Relaxed surfaces of CaGeO3 (I41/a)

Miller indices refer to the conventional cell with roughly a = 12.5 Å, c = 12.4 Å. A slab's termination, or an adsorbate's site, needn't be the most stable one. Unless it was free, the lattice is the bulk crystal's, which may come from another functional.

A (301) slab (48 Ca, 48 Ge and 144 O atoms), relaxed in r2SCAN with the first 98 atoms held:
240
Lattice="12.5193 0 0 -6.2597 19.573 0 0 0 28.3437" pbc="T T F"
O 0.481 10.586 11.743
O -3.977 14.071 11.736
O -0.481 4.102 11.862
O 5.279 8.676 11.861
O -1.837 18.288 11.948
O 2.622 1.083 11.977
Ge 6.074 1.499 12.144
Ca -0.043 1.604 12.08
O 7.649 7.378 12.136
Ca -3.13 16.232 12.106
Ge 3.13 16.256 12.098
O 4.422 17.476 12.222
O 3.659 3.537 12.518
Ca 1.573 5.022 12.541
O 0.833 13.742 12.543
Ca 7.832 4.96 12.562
O -2.088 11.979 12.647
Ge -1.545 5.148 12.739
O 6.8 16.256 12.656
Ge 4.714 4.981 12.796
O 7.24 2.512 12.926
O 4.172 11.205 12.909
O -5.932 18.936 13.03
O 3.512 6.198 13.069
Ge 6.445 8.344 13.096
Ca 0.043 8.467 13.083
Ge -3.13 13.327 13.086
Ca 3.13 13.304 13.094
O 5.426 13.986 13.267
O 4.871 1.312 13.493
O 9.897 8.115 13.481
O 2.283 8.988 13.451
O 0.327 17.617 13.476
O 2.748 19.381 13.467
Ge 3.13 2.076 13.581
Ca 9.389 2.076 13.581
Ca 0 11.863 13.581
Ca 6.26 11.863 13.581
O 1.389 2.84 13.668
O 9.771 4.344 13.694
O -0.327 6.109 13.685
O -2.283 14.737 13.71
O 2.622 15.61 13.68
O 7.093 9.739 13.894
O 5.932 4.789 14.131
Ca -3.13 10.422 14.067
Ge 3.13 10.398 14.075
Ca -0.043 15.258 14.078
Ge 6.074 15.381 14.065
O -3.512 17.527 14.092
O 11.539 1.641 14.235
O 8.348 12.521 14.252
Ge 1.545 18.578 14.422
Ge -4.714 18.745 14.365
O 5.72 7.47 14.505
O 2.088 11.747 14.514
O 2.601 0.616 14.643
O -0.833 9.984 14.618
Ca -1.573 18.703 14.62
Ca 4.687 18.766 14.599
O 8.097 6.249 14.94
Ge 0.185 2.654 15.017
O 4.871 16.347 15.025
Ca 6.303 2.548 15.081
Ca 3.13 7.493 15.055
Ge 9.389 7.47 15.063
O 3.637 3.07 15.184
O 1.837 5.438 15.213
O 6.741 0.051 15.299
O 7.24 15.049 15.3
O 3.977 9.655 15.425
O -0.481 13.139 15.418
O 0.54 7.808 15.508
O 2.601 17.598 15.518
O -0.54 4.203 15.607
Ge 0 6.006 15.557
Ge 6.26 6.006 15.557
O 3.659 13.986 15.597
Ca -3.13 15.792 15.557
Ge 3.13 15.792 15.557
O 8.542 2.357 15.69
O -5.779 18.445 15.697
O 5.779 11.961 15.816
O -0.981 16.535 15.814
O -1.837 6.574 15.902
O 8.882 8.942 15.931
Ca 6.217 9.463 16.034
Ge 3.13 4.541 16.052
Ca 9.389 4.518 16.06
Ge -0.185 9.357 16.098
O 1.389 15.237 16.09
O 4.422 5.762 16.175
O 0.833 2.028 16.497
O -2.601 11.396 16.472
Ca 1.573 12.819 16.516
Ca 7.832 12.881 16.495
O 10.431 0.265 16.601
O 6.8 4.542 16.61
O 6.204 16.811 7.591
O -0.202 15.914 7.742
O -1.909 18.249 7.68
O 1.908 5.238 7.961
O -5.733 19.384 8.015
Ca -4.241 17.83 8.363
O 3.733 15.315 8.632
Ge -1.327 16.882 8.593
Ca 1.748 16.574 8.666
O 10.459 1.035 8.835
O 4.341 3.941 8.774
Ge 4.945 16.679 8.764
O 10.432 3.484 8.902
O 3.687 17.889 8.978
Ge 3.26 5.299 9.073
Ca 9.544 5.619 9.118
O -0.849 6.279 9.065
O 0.363 11.061 9.117
Ca 5.82 0.389 9.152
Ge 12.14 0.651 9.196
Ca 0.164 4.19 9.228
O 7.782 1.811 9.342
O -2.729 16.158 9.38
O -3.534 11.733 9.53
O 3.465 0.165 9.557
O 4.1 6.744 9.559
O 6.595 9.844 9.567
O 4.792 13.099 9.637
Ca -2.976 13.879 9.571
O -0.137 17.778 9.73
O 0.594 1.997 9.816
Ca 6.318 3.712 9.761
O 8.625 7.491 9.818
Ge 3.26 13.929 9.831
O 1.528 14.64 9.817
Ge 9.27 2.594 9.92
Ca 6.254 7.67 10.026
Ca 3.046 2.468 10.09
O 2.817 9.744 10.19
O 5.965 16.45 10.237
O -1.027 13.411 10.331
O 2.207 4.617 10.396
Ge 7.759 10.845 10.376
Ge 1.551 10.907 10.369
O 8.447 4.181 10.464
Ge -0.687 7.122 10.522
Ca -1.518 11.055 10.524
Ca 4.729 10.921 10.578
O 5.26 2.012 10.711
O 2.553 12.4 10.673
O 5.636 19.245 10.729
Ca 3.2 19.23 10.879
O -1.544 8.612 10.957
Ge 0.229 14.347 11.02
O -4.444 17.95 10.989
Ca 6.241 14.198 11.115
Ge -3.151 19.165 11.145
O 1.891 17.175 11.243
O 9.952 1.861 11.388
O 0.807 7.106 11.376
Ca 3.097 7.893 11.363
Ge 9.192 8.108 11.389
O 6.742 11.889 11.368
O 3.731 14.804 11.362
O 5.808 5.159 11.467
O 10.362 6.264 11.501
O 8.785 9.853 11.538
O 0.533 19.528 11.544
O -0.517 15.918 11.636
Ge 0.04 17.703 11.59
Ge 6.237 17.696 11.586
Ge 4.683 12.989 16.629
Ge -1.586 12.844 16.721
Ca 3.104 1.464 16.928
O -2.033 19.032 16.929
O 6.597 7.195 17.012
O 0.977 10.315 16.994
O -2.792 14.053 17.037
Ge 0.192 16.219 17.015
Ca 6.355 16.345 17.013
Ge 9.376 1.581 17.058
O 5.309 2.26 17.277
O -1.409 9.178 17.376
Ca 3.148 9.911 17.444
O 3.71 15.998 17.401
Ca 0.073 0.06 17.54
O 0.257 5.934 17.494
O 5.878 14.013 17.521
O -3.891 16.76 17.547
Ca 6.294 0.159 17.57
O 2.462 3.899 17.563
O 2.763 7.699 17.554
Ge 9.339 9.932 17.56
O 7.553 10.652 17.608
O 3.509 12.137 17.61
Ca 0.082 3.675 17.797
O 10.32 2.94 17.851
O 0.787 17.603 17.904
Ge 5.971 3.704 18.021
Ca 3.027 18.219 18.017
O -0.474 12.561 18.105
O 8.375 0.78 18.231
O 9.08 5.695 18.237
Ge -3.03 18.194 18.155
Ca -1.633 7.184 18.287
O -0.446 15.187 18.268
Ge 7.805 6.967 18.393
O -4.158 19.522 18.447
Ge 1.472 6.977 18.469
O 8.909 8.355 18.505
O 5.194 9.494 18.537
Ca 4.811 7.021 18.67
O 5.457 17.847 18.711
O 4.709 4.717 18.761
O 1.963 14.087 18.824
Ca -2.847 15.201 19.025
Ge 3.169 15.388 18.993
Ca -0.256 10.403 19.092
Ge 6.448 10.595 19.065
O -2.612 10.79 19.095
O 7.054 3.271 19.252
O 0.349 8.028 19.257
O 7.937 13.231 19.315
Ge 6.223 13.824 19.288
Ge 3.061 4.171 19.389
O -2.032 17.466 19.414
Ca 8.971 3.847 19.488
O 2.366 5.895 19.547
O 5.54 12.111 19.505
Ge 0.275 13.555 19.463
O 6.832 15.569 19.531
O 6.765 6.712 19.702
O 4.46 14.431 19.823
Ca 3.251 12.45 19.873
O 2.543 16.71 19.871
Ca 0.06 16.647 19.984
O 1.043 12.033 20.08
Ge 6.002 17.026 20.142
O 7.494 10.468 20.435
Ge -3.625 11.686 20.396
O -0.543 14.498 20.645
O 5.994 17.514 21.697

A (114) slab (64 Ca, 64 Ge and 192 O atoms), relaxed in r2SCAN with the first 155 atoms held:
320
Lattice="17.705 0 0 -8.8525 18.7531 0 0 0 29.0163" pbc="T T F"
O -0.319 14.148 11.716
O 15.845 0.403 11.77
O 14.219 6.755 11.826
O 8.096 13.215 11.802
O 3.247 6.5 11.942
O 2.351 9.424 11.872
Ca 4.426 8.461 11.968
Ge 13.279 8.461 11.968
O 5.606 10.422 11.994
Ge 0 17.838 11.968
Ca 8.852 17.838 11.968
O 0.756 3.707 12.134
O 6.502 7.498 12.065
O 12.339 10.168 12.11
O 9.172 2.775 12.22
O -1.179 11.089 12.227
O -6.993 16.519 12.166
Ca 5.497 0.142 12.372
Ge -1.251 9.366 12.377
Ca 7.721 9.461 12.352
O -4.419 13.804 12.386
Ge 14.268 0.237 12.464
O 6.286 2.355 12.451
O 9.793 11.216 12.476
O 5.286 13.264 12.608
O -4.107 16.704 12.609
Ge -2.213 5.862 12.698
Ge 6.639 5.862 12.698
Ca -2.213 15.231 12.721
Ca 6.639 15.247 12.674
O 1.658 18.584 12.682
O 2.076 11.946 12.752
O 0.878 0.909 13.038
O 9.712 8.44 12.997
O -2.964 9.175 12.955
O 7.853 0.236 13.107
O 3.549 1.169 13.129
Ge 7.863 2.053 13.098
Ca 16.634 2.184 13.085
Ca -3.295 11.619 13.105
O 10.315 13.813 13.099
Ge 5.678 11.677 13.184
O 14.937 4.292 13.333
O 12.279 4.874 13.252
O -0.008 16.556 13.346
O 5.182 17.38 13.256
Ca 4.426 3.263 13.427
Ge 13.279 3.263 13.427
Ca 0 12.64 13.427
Ge 8.852 12.64 13.427
O 11.621 2.235 13.522
O 0.008 8.724 13.508
O 14.278 1.653 13.602
O 12.523 7.9 13.598
O 5.304 5.358 13.725
O 1 6.291 13.747
Ge -5.678 13.603 13.67
Ca 3.295 13.662 13.749
Ca 9.923 4.343 13.769
Ge 0.989 4.474 13.756
O 7.975 5.618 13.816
O 7.39 11.467 13.755
O 2.964 16.105 13.899
O 7.993 16.84 13.857
Ca 2.213 10.049 14.133
O -2.076 13.334 14.102
Ge 2.213 0.665 14.157
Ge 11.066 0.665 14.157
O -1.658 6.696 14.172
O 4.107 8.576 14.246
Ca 11.066 10.033 14.18
O -5.286 12.016 14.246
O 2.566 4.172 14.403
Ge 12.289 6.29 14.39
O 7.912 14.064 14.378
Ca 3.356 6.385 14.482
O 4.419 11.476 14.469
Ca 9.984 15.819 14.502
Ge 1.251 15.914 14.477
O -0.319 3.752 14.634
O 1.179 14.191 14.627
O 8.096 2.82 14.72
O 6.993 8.761 14.688
O 5.366 15.112 14.744
O -6.502 17.782 14.79
O 5.606 0.027 14.912
Ge 0 7.442 14.886
Ca 8.852 7.442 14.886
O -5.606 14.858 14.86
Ca -4.426 16.819 14.886
Ge 4.426 16.819 14.886
O -2.351 15.856 14.983
O 3.486 18.526 15.028
O 16.526 0.694 15.145
O 10.712 6.124 15.084
O 0.319 11.133 15.138
O 9.609 12.065 15.052
O 13.286 3.409 15.304
Ca -3.356 8.5 15.29
Ge 7.601 17.724 15.295
Ca -1.132 17.819 15.27
O 9.793 0.82 15.394
Ge 5.416 8.595 15.382
O -2.566 10.713 15.369
O 5.286 2.868 15.526
O 13.598 6.309 15.527
Ca -2.213 4.835 15.639
Ca 6.639 4.852 15.592
O 1.658 8.189 15.6
Ge -2.213 14.22 15.616
Ge 6.639 14.22 15.616
O 2.076 1.551 15.67
O 0.859 16.798 15.915
O 5.889 17.533 15.873
Ca 14.41 1.223 16.023
O 10.315 3.418 16.017
O -1 8.593 16.025
O 9.73 9.267 15.956
O 12.401 9.527 16.047
Ge -0.989 10.411 16.016
Ca 7.782 10.542 16.003
Ge 5.678 1.282 16.102
O 5.182 6.984 16.174
O 3.427 13.231 16.17
Ca 0 2.245 16.345
Ge 8.852 2.245 16.345
O -0.008 6.16 16.264
Ca -4.426 11.621 16.345
Ge 4.426 11.621 16.345
O 6.084 12.65 16.251
O 2.768 10.592 16.44
O 8.86 17.082 16.426
O 5.426 10.011 16.52
O 3.67 16.258 16.516
Ge 12.027 3.208 16.588
O -3.549 13.715 16.644
O 7.39 1.071 16.673
Ca 3.295 3.266 16.667
Ca 1.071 12.7 16.687
Ge 9.842 12.832 16.674
O -0.878 13.975 16.734
O 9.852 14.649 16.665
O 2.964 5.709 16.817
O 7.993 6.445 16.775
O 15.629 2.938 17.02
Ge 2.213 9.022 17.075
Ge 11.066 9.022 17.075
O 7.194 15.054 17.09
Ca -6.639 18.407 17.051
Ca 2.213 18.391 17.098
O 12.419 1.621 17.164
O -4.745 16.934 17.164
O 7.912 3.669 17.296
O 11.419 12.53 17.321
Ge 3.437 14.648 17.309
Ca 8.001 16.649 7.327
O -8.621 18.588 7.354
O 9.536 8.523 7.98
O -5.73 18.12 8.066
Ca -5.207 15.829 8.221
O -4.839 10.593 8.375
Ca 11.165 12.151 8.414
O 6.847 15.112 8.392
O -7.57 16.233 8.523
Ge -7.461 18.047 8.518
O -1.005 17.944 8.62
O 8.284 5.719 8.651
O 11.2 6.401 8.744
Ge 9.555 6.824 8.665
O -1.911 10.798 8.748
O -4.908 13.588 8.708
Ca 11.924 8.626 8.895
O -3.568 17.242 8.902
O 6.822 17.721 8.941
O 14.567 2.173 8.996
O 6.944 8.803 9.005
O 7.844 2.407 9.141
Ge 4.387 0.054 9.242
Ca 16.561 1.047 9.186
O 3.902 1.713 9.23
Ca -0.084 9.803 9.191
O 9.22 13.028 9.159
Ge 8.597 9.332 9.343
O 0.946 14.272 9.269
O 4.292 5.912 9.432
Ge -3.479 10.716 9.445
Ge 7.747 0.726 9.544
O 0.509 2.93 9.529
O -2.137 15.032 9.497
O 14.255 5.064 9.632
Ca 6.365 6.63 9.635
O 6.27 12.634 9.649
Ge -1.962 16.737 9.552
Ca 5.574 10.612 9.672
Ca -0.887 13.098 9.748
Ge 6.599 16.19 9.738
O 10.448 10.157 9.802
Ca -2.297 6.925 9.915
O 0.917 0.028 10.032
O 6.059 0.67 10.139
Ca 5.509 2.987 10.15
Ge 14.543 3.385 10.157
O 1.352 5.546 10.218
O -3.721 8.991 10.237
O 0.838 11.339 10.168
O 3.611 11.449 10.21
Ge 7.902 12.56 10.154
O 7.985 10.704 10.326
Ca 8.637 4.096 10.396
O 9.085 7.824 10.36
Ca 4.346 13.68 10.366
O -5.372 15.304 10.431
Ge -4.714 13.549 10.496
Ca 9.83 14.928 10.54
Ge 0.054 4.198 10.593
Ge 3.171 5.329 10.623
O -3.5 12.111 10.595
O 9.047 0.455 10.709
O 11.46 12.574 10.699
O 5.194 15.777 10.727
O -5.225 18.29 10.797
Ca 2.182 1.775 10.941
Ca 12.376 5.379 10.857
O -0.839 8.537 10.859
Ge 1.056 14.901 10.865
O 7.91 15.99 10.949
O 1.08 16.701 10.947
O 16.1 3.39 11.024
O 11.831 7.715 11.06
O 3.59 3.738 11.202
O 6.769 4.958 11.163
Ge 2.221 11.107 11.208
Ca 11.141 1.517 11.275
Ge 11.007 10.992 11.277
O -1.626 17.148 11.288
O 12.921 0.243 11.396
O -0.949 5.854 11.444
O 13.167 3.236 11.452
O 10.108 5.643 11.616
O 2.643 14.568 11.583
Ge -5.429 16.709 11.552
Ca 3.335 16.838 11.647
Ca 1.095 7.348 11.728
Ge 10.193 7.364 11.74
O 4.314 0.97 17.2
Ge 1.289 5.515 17.432
O 5.327 4.66 17.494
Ca -5.461 14.765 17.481
O 1.226 3.798 17.599
Ca 9.91 5.434 17.633
O 11.256 7.365 17.609
O -0.885 11.189 17.583
O 8.452 12.318 17.562
O -1.776 17.191 17.629
O 12.071 4.498 17.722
Ca 0.015 15.868 17.722
Ge 8.927 15.902 17.715
O 9.557 1.483 17.82
Ge 4.521 6.328 17.795
Ca 13.228 6.326 17.921
O 3.472 8.16 17.934
O 0.223 0.656 17.968
O -2.322 5.446 18.071
O -3.117 8.424 18.093
O 7.537 9.065 18.082
O 1.88 14.479 18.08
Ca 5.637 16.806 18.062
Ca -1.027 7.312 18.179
Ge 7.628 7.327 18.265
O 4.612 11.682 18.284
Ge -3.384 16.903 18.3
O 0.954 9.275 18.351
Ca 6.595 13.098 18.391
O 4.79 14.563 18.43
Ge 6.487 3.676 18.482
O 11.107 9.976 18.522
Ge 15.544 3.717 18.638
Ca -2.373 13.338 18.625
O -7.266 16.452 18.557
O 5.845 7.131 18.739
Ca 5.43 9.343 18.749
O -3.532 11.356 18.681
Ca 7.945 0.329 18.806
O 0.941 6.497 18.815
O 15.194 0.125 18.942
O 6.186 1.96 18.867
Ge -2.744 9.897 18.852
O 1.705 11.717 18.898
O 7.809 16.682 18.908
O 0.926 17.518 18.937
Ge 4.481 1.09 18.971
O 3.71 2.803 19.004
O -3.436 15.313 19.02
Ge 0.057 10.85 19.085
Ge 8.057 18.562 19.086
O 8.639 6.411 19.316
O 3.778 17.075 19.255
O 2.789 0.426 19.373
O 3.674 5.822 19.364
O -3.443 18.341 19.424
O 14.142 3.222 19.527
Ca 13.166 1.266 19.579
O -0.744 3.376 19.577
Ge 3.355 11.507 19.602
O -1.217 9.617 19.711
Ca 1.31 2.58 19.758
Ca 2.449 7.689 19.909
O -0.528 12.339 19.892
Ge 4.096 4.226 20.118
O 5.907 4.276 20.085
Ge 2.233 17.434 20.132
O 3.594 9.912 20.205
Ge -6.915 17.663 20.246
Ca 1.266 13.719 20.267
Ca 4.047 15.148 20.501
O -8.552 18.559 20.487
O 3.401 12.938 20.602
O 11.465 0.212 20.797
O 2.02 15.823 20.927
O 2.886 3.93 21.259

A (210) slab (64 Ca, 64 Ge and 192 O atoms), relaxed in r2SCAN with the first 128 atoms held:
320
Lattice="12.3633 0 0 0 27.994 0 0 0 26.2176" pbc="T T F"
O 0.979 0.685 11.135
Ca 0.033 2.812 11.051
O 5.203 14.682 11.135
Ca 6.149 16.809 11.051
Ge 6.27 2.9 11.166
O 2.469 3.537 11.178
O 9.681 7.175 11.156
Ge 12.275 16.897 11.166
O 3.713 17.534 11.178
O 8.864 21.172 11.156
Ge 3.179 5.056 11.609
O 5.753 9.781 11.585
Ge 3.003 19.053 11.609
O 0.428 23.778 11.585
Ca 3.091 1.4 11.709
Ge 9.273 1.4 11.709
O 6.878 4.528 11.698
Ca 9.305 4.941 11.697
Ca 1.521 8.398 11.709
Ge 4.636 8.398 11.709
Ca 7.752 8.398 11.709
Ge 10.818 8.398 11.709
Ca 9.305 11.855 11.721
O 6.878 12.269 11.72
Ca 3.091 15.397 11.709
Ge 9.273 15.397 11.709
O 11.667 18.525 11.698
Ca 9.24 18.938 11.697
Ge 1.545 22.395 11.709
Ca 4.661 22.395 11.709
Ge 7.727 22.395 11.709
Ca 10.793 22.395 11.709
Ca 9.24 25.852 11.721
O 11.667 26.266 11.72
O 5.753 7.015 11.833
Ge 3.179 11.74 11.809
O 0.428 21.012 11.833
Ge 3.003 25.737 11.809
O 2.469 13.259 12.24
O 3.713 27.256 12.24
O 5.203 2.114 12.284
O 9.681 9.622 12.262
Ge 6.27 13.897 12.252
O 0.979 16.111 12.284
O 8.864 23.619 12.262
Ge 12.275 27.894 12.252
O 10.996 1.168 12.429
O 2.112 6.173 12.395
O 11.742 11.728 12.447
Ca 0.033 13.985 12.367
O 7.549 15.165 12.429
O 4.069 20.17 12.395
O 6.803 25.725 12.447
Ca 6.149 27.982 12.367
O 9.969 13.986 12.78
O 8.576 27.983 12.78
O 4.458 4.879 12.877
O 11.955 7.845 12.933
O 1.724 18.876 12.877
O 6.59 21.842 12.933
O 8.844 2.675 13.125
Ca 0 5.599 13.109
Ge 6.182 5.599 13.109
O 3.519 8.522 13.092
O 9.701 16.672 13.125
Ge 0 19.596 13.109
Ca 6.182 19.596 13.109
O 2.663 22.519 13.092
O 0.409 3.352 13.285
O 7.905 6.318 13.341
O 5.773 17.349 13.285
O 10.64 20.315 13.341
O 3.787 11.209 13.437
O 2.395 25.206 13.437
O 10.251 5.024 13.823
O 1.367 10.03 13.789
O 5.56 13.466 13.771
O 8.294 19.021 13.823
O 4.815 24.027 13.789
O 0.622 27.463 13.771
O 7.16 9.084 13.934
Ca 6.215 11.21 13.851
O 11.385 23.081 13.934
Ca 12.33 25.207 13.851
O 2.682 1.576 13.956
Ge 0.088 11.298 13.966
O 8.651 11.935 13.978
O 3.499 15.573 13.956
Ge 6.094 25.295 13.966
O 9.894 25.932 13.978
O 6.61 4.183 14.385
Ge 9.361 13.454 14.408
O 11.935 18.18 14.385
Ge 9.184 27.451 14.408
Ge 1.545 2.799 14.509
Ca 4.611 2.799 14.509
Ge 7.727 2.799 14.509
Ca 10.843 2.799 14.509
Ca 3.058 6.257 14.521
O 5.486 6.67 14.52
Ge 3.091 9.798 14.509
Ca 9.273 9.798 14.509
O 0.696 12.926 14.497
Ca 3.124 13.339 14.496
Ca 1.57 16.796 14.509
Ge 4.636 16.796 14.509
Ca 7.702 16.796 14.509
Ge 10.818 16.796 14.509
Ca 3.124 20.254 14.521
O 0.696 20.667 14.52
Ge 3.091 23.795 14.509
Ca 9.273 23.795 14.509
O 5.486 26.923 14.497
Ca 3.058 27.336 14.496
O 6.61 1.416 14.632
Ge 9.184 6.142 14.609
O 11.935 15.413 14.632
Ge 9.361 20.139 14.609
O 9.894 7.661 15.039
O 8.651 21.658 15.039
O 2.682 4.023 15.061
Ge 6.094 8.298 15.051
O 11.385 10.512 15.083
O 3.499 18.02 15.061
Ge 0.088 22.295 15.051
O 7.16 24.509 15.083
Ca 12.33 8.386 15.166
Ca 6.215 22.383 15.166
Ge 12.12 2.864 7.519
O 5.684 0.608 7.61
O 0.395 14.804 7.743
O 3.453 22.294 7.736
Ca 11.802 16.736 7.802
O 2.53 8.275 7.912
O 9.084 23.722 7.876
O 9.778 26.807 7.905
O 8.791 12.539 7.987
O 9.534 9.404 8.064
O 1.18 21.012 8.147
O 8.762 1.947 8.213
O 4.911 7.035 8.207
Ca 0.227 8.527 8.204
O 9.858 15.84 8.166
O 10.829 3.869 8.274
O 11.524 6.509 8.284
O 0.848 10.574 8.276
O 2.739 12.865 8.255
O 7.676 17.882 8.321
Ca 5.773 22.353 8.277
O 5.258 24.451 8.292
O 3.393 26.787 8.288
O 7.178 20.594 8.355
O 11.853 1.241 8.603
O 6.783 15.015 8.573
Ca 3.121 24.594 8.645
O 0.953 3.936 8.685
Ge 5.861 8.396 8.692
Ca 2.983 10.615 8.68
O 5.052 18.409 8.745
O 0.616 24.167 8.7
Ge 9.403 25.165 8.721
Ge 4.564 0.008 8.771
Ca 7.597 0.156 8.812
Ca 9.466 7.17 8.834
O 5.415 10.02 8.767
Ge 9.146 10.898 8.807
Ge 1.594 14.072 8.804
Ca 9.043 21.712 8.837
Ge 0.443 22.459 8.842
Ca 10.836 13.827 8.919
Ge 9.331 3.311 9.032
Ca 3.355 3.381 9.015
Ge 3.107 7.1 9.048
Ge 7.75 13.673 8.957
Ca 4.689 13.936 8.99
Ge 9.103 17.178 8.981
Ca 3.093 17.503 9.02
Ge 3.004 21.146 8.988
Ge 10.77 27.86 8.954
O 6.404 12.478 9.085
O 10.382 18.422 9.075
Ge 6.601 19.122 9.094
O 12.09 26.677 9.132
Ca 1.581 27.866 9.062
O 8.52 4.859 9.337
Ge 0.084 5.447 9.305
O 3.375 1.239 9.376
O 7.24 7.677 9.377
O 2.804 15.291 9.359
O 11.339 21.775 9.456
Ca 6.295 5.47 9.595
O 1.455 6.614 9.645
O 0.646 17.35 9.627
O 5.541 3.357 9.668
Ca 12.277 19.598 9.695
O 8.127 25.838 9.691
O 10.412 11.63 9.756
O 4.534 21.164 9.81
O 3.83 5.592 9.974
O 2.338 19.614 9.994
O 2.063 22.396 10.047
O 10.614 24.653 10.038
O 7.871 10.506 10.091
O 0.498 13.483 10.075
O 5.647 27.509 10.091
Ca 6.08 25.203 10.234
O 3.616 8.302 10.319
Ca 0.123 11.184 10.298
Ge 6.167 11.218 10.332
O 8.897 14 10.349
Ge 12.347 25.261 10.28
O 9.7 0.109 10.351
O 11.94 8.894 10.449
O 6.717 22.95 10.401
O 4.44 11.887 10.546
O 1.722 25.906 10.543
O 9.918 2.865 10.739
O 8.642 16.806 10.706
O 11.803 5.044 10.882
O 6.917 18.984 10.853
O 7.539 1.643 10.992
O 2.188 10.558 11.024
O 11.025 15.631 10.965
O 3.952 24.524 11.001
O 10.133 0.67 15.217
O 8.37 14.636 15.194
O 1.357 23.551 15.225
O 4.843 9.564 15.252
O 5.621 20.151 15.336
O 0.736 6.21 15.365
O 2.46 8.388 15.512
O 3.736 22.33 15.478
O 10.622 13.307 15.672
O 7.904 27.283 15.675
O 0.535 2.244 15.817
O 5.758 16.3 15.769
O 2.715 11.195 15.869
Ca 6.305 14.011 15.92
Ge 12.348 13.977 15.886
O 9.798 16.893 15.898
O 3.518 25.086 15.867
Ge 6.165 27.927 15.937
Ca 12.262 27.986 15.984
O 6.68 11.711 16.143
O 1.689 14.688 16.127
O 11.829 25.679 16.126
O 4.433 0.541 16.179
O 8.244 2.799 16.171
O 8.52 5.58 16.224
O 10.012 19.603 16.243
O 10.715 4.031 16.408
Ca 6.095 5.597 16.523
O 4.23 13.565 16.461
O 11.723 21.838 16.55
O 1.946 27.351 16.526
O 6.828 7.845 16.591
O 7.637 18.58 16.572
Ca 0.114 19.725 16.623
O 5.157 3.419 16.761
O 1.059 17.517 16.84
O 9.557 23.955 16.842
O 8.985 9.904 16.858
Ge 6.266 19.748 16.913
O 2.338 20.336 16.881
Ge 0.419 6.073 17.124
O 4.2 6.773 17.142
O 0.223 12.717 17.133
O 5.909 26.511 17.085
Ge 9.186 4.048 17.229
Ca 9.274 7.692 17.198
Ge 2.921 8.017 17.237
Ca 10.87 11.258 17.227
Ge 9.289 18.095 17.17
Ca 9.537 21.814 17.203
Ge 3.149 21.884 17.186
Ca 7.762 25.323 17.155
Ca 4.654 11.367 17.299
Ge 1.568 11.522 17.26
Ge 4.589 25.329 17.264
Ge 6.625 2.736 17.375
Ca 2.861 3.483 17.381
Ge 7.776 11.122 17.413
Ge 2.965 14.297 17.41
Ca 3.284 18.025 17.384
Ca 1.415 25.038 17.406
Ge 10.746 25.187 17.447
Ge 3.221 0.029 17.497
O 6.798 1.028 17.518
O 11.234 6.785 17.472
Ca 9.165 14.579 17.537
O 11.597 15.174 17.451
Ge 12.043 16.799 17.525
O 7.134 21.258 17.532
Ca 9.303 0.601 17.572
O 0.601 10.179 17.644
O 5.671 23.954 17.614
O 11.439 0.743 17.925
Ca 11.955 2.842 17.941
O 0.996 4.6 17.863
O 1.494 7.312 17.896
O 7.03 14.621 17.942
O 5.342 18.686 17.934
O 4.648 21.325 17.944
O 9.575 26.401 17.93
O 8.92 12.329 17.963
Ca 6.409 16.668 18.013
O 11.092 18.16 18.01
O 2.58 23.248 18.004
O 7.362 4.182 18.071
O 3.676 9.355 18.052
O 2.609 12.655 18.231
O 3.352 15.791 18.153
O 2.903 1.472 18.341
O 8.712 16.919 18.306
O 3.596 26.381 18.313
Ca 5.62 8.459 18.416
O 9.634 2.901 18.482
O 6.576 10.391 18.475
O 11.866 24.586 18.608
Ge 5.939 22.33 18.699
